Relaxed structures: Fm-3m Co2MnGe(110) on I-42d CuAlSe2(110)

2 cells of Co2MnGe(110) on 1 of CuAlSe2(110), with [1-12] along [1-11]; the film is strained by −1.7% and −2.9% in the plane and +2.5% along its normal. The learned potential PET-MAD placed the film on the substrate, for up to three pairs of terminations. DFT then relaxed up to 6 Å on each side of the interface, with the rest of the substrate held and the rest of the film rigid, and the same atoms of each slab alone.

The interface (12 Al, 24 Co, 12 Cu, 12 Ge, 12 Mn and 24 Se atoms), relaxed in r2SCAN+rVV10:
96
Lattice="6.7721 0 0 -2.1821 6.4109 0 0 0 48" pbc="T T F"
Se 3.432 2.434 6.77
Se -1.087 5.699 7.165
Al 3.074 0.429 7.81
Cu 5.287 3.404 7.776
Cu 2.54 2.913 8.913
Se 2.338 5.476 9.103
Al 4.545 6.397 9.117
Se 0.108 2.388 9.173
Cu 1.213 6.386 11.026
Se 3.455 2.398 11.107
Al -1.056 3.22 11.083
Se -1.074 5.612 11.098
Cu 0 0 13.062
Se 0.033 2.411 13.054
Al 2.295 3.205 13.062
Se 2.319 5.603 13.07
Al 3.386 0 15.033
Se 3.41 2.398 15.025
Cu -1.091 3.205 15.033
Se -1.058 5.616 15.041
Al 0 0 17.004
Se 0.023 2.398 17.012
Cu 2.295 3.205 17.004
Se 2.328 5.616 16.996
Cu 3.386 0 18.975
Se 3.419 2.411 18.983
Al -1.091 3.205 18.975
Se -1.068 5.603 18.967
Cu 0 0 20.946
Se 0.033 2.411 20.938
Al 2.295 3.205 20.946
Se 2.319 5.603 20.954
Al 3.386 0 22.917
Se 3.41 2.398 22.909
Cu -1.091 3.205 22.917
Se -1.058 5.616 22.926
Al 0.005 0.004 24.897
Se 0.005 2.4 24.899
Cu 2.269 3.198 24.866
Se 2.339 5.6 24.868
Cu 3.387 0.008 26.799
Se 3.371 2.399 26.846
Al 5.617 3.2 26.844
Se -1.06 5.604 26.866
Se -0.057 2.458 28.854
Al 2.436 3.167 28.912
Se 2.189 5.673 28.893
Cu 4.618 6.283 28.877
Co 1.256 1.627 30.84
Co 3.506 4.792 30.82
Co 3.431 0.018 30.94
Mn 5.702 0.824 30.903
Co -1.034 3.231 30.915
Mn 1.196 4.055 30.943
Ge -0.987 5.616 30.945
Ge 3.527 2.382 31.024
Co 0.058 0.021 32.941
Mn 2.324 0.822 32.95
Mn 4.616 4.029 32.934
Co 4.617 1.605 32.983
Ge 0.096 2.42 32.953
Co 2.348 3.228 32.951
Co 0.114 4.825 32.973
Ge 2.389 5.621 32.957
Co 3.44 0.018 34.991
Mn 5.714 0.814 35.008
Co 1.208 1.616 34.987
Ge 3.472 2.42 35.003
Co -1.039 3.224 34.985
Mn 1.234 4.022 35.005
Co 3.505 4.82 34.985
Ge -1.007 5.626 35.005
Co 0.059 0.016 37.036
Mn 2.325 0.818 37.036
Co 4.592 1.619 37.036
Ge 0.087 2.421 37.036
Co 2.354 3.222 37.036
Mn 4.62 4.023 37.036
Co 0.115 4.825 37.036
Ge 2.382 5.626 37.036
Co 3.445 0.016 39.09
Mn 5.712 0.818 39.09
Co 1.206 1.619 39.09
Ge 3.473 2.421 39.09
Co -1.032 3.222 39.09
Mn 1.234 4.023 39.09
Co 3.501 4.825 39.09
Ge -1.004 5.626 39.09
Co 0.059 0.016 41.144
Mn 2.325 0.818 41.144
Co 4.592 1.619 41.144
Ge 0.087 2.421 41.144
Co 2.354 3.222 41.144
Mn 4.62 4.023 41.144
Co 0.115 4.825 41.144
Ge 2.382 5.626 41.144

The strained slab of Fm-3m Co2MnGe(110) alone (24 Co, 12 Ge and 12 Mn atoms), relaxed in r2SCAN+rVV10:
48
Lattice="6.7721 0 0 -2.1821 6.4109 0 0 0 24" pbc="T T F"
Co 4.135 0.492 6.932
Mn -0.328 1.262 6.886
Co 1.982 2.033 6.932
Ge 4.206 2.865 6.896
Co -0.343 3.697 6.932
Mn 1.967 4.468 6.886
Co 4.277 5.238 6.932
Ge -0.271 6.07 6.896
Ge 0.82 2.865 8.933
Ge 3.115 6.07 8.933
Co 0.788 0.463 8.956
Mn 3.058 1.262 8.965
Co 5.328 2.061 8.956
Co 3.083 3.668 8.956
Mn -1.419 4.468 8.965
Co 0.851 5.267 8.956
Co 4.177 0.461 10.994
Mn -0.328 1.262 10.991
Co 1.94 2.063 10.994
Ge 4.206 2.865 10.986
Co -0.3 3.667 10.994
Mn 1.967 4.468 10.991
Co 4.234 5.269 10.994
Ge -0.271 6.07 10.986
Co 0.791 0.461 13.027
Mn 3.058 1.262 13.027
Co 5.325 2.063 13.027
Ge 0.82 2.865 13.027
Co 3.087 3.666 13.027
Mn -1.419 4.468 13.027
Co 0.848 5.269 13.027
Ge 3.115 6.07 13.027
Co 4.178 0.461 15.081
Mn -0.328 1.262 15.081
Co 1.939 2.063 15.081
Ge 4.206 2.865 15.081
Co -0.3 3.666 15.081
Mn 1.967 4.468 15.081
Co 4.234 5.269 15.081
Ge -0.271 6.07 15.081
Co 0.791 0.461 17.136
Mn 3.058 1.262 17.136
Co 5.325 2.063 17.136
Ge 0.82 2.865 17.136
Co 3.087 3.666 17.136
Mn -1.419 4.468 17.136
Co 0.848 5.269 17.136
Ge 3.115 6.07 17.136
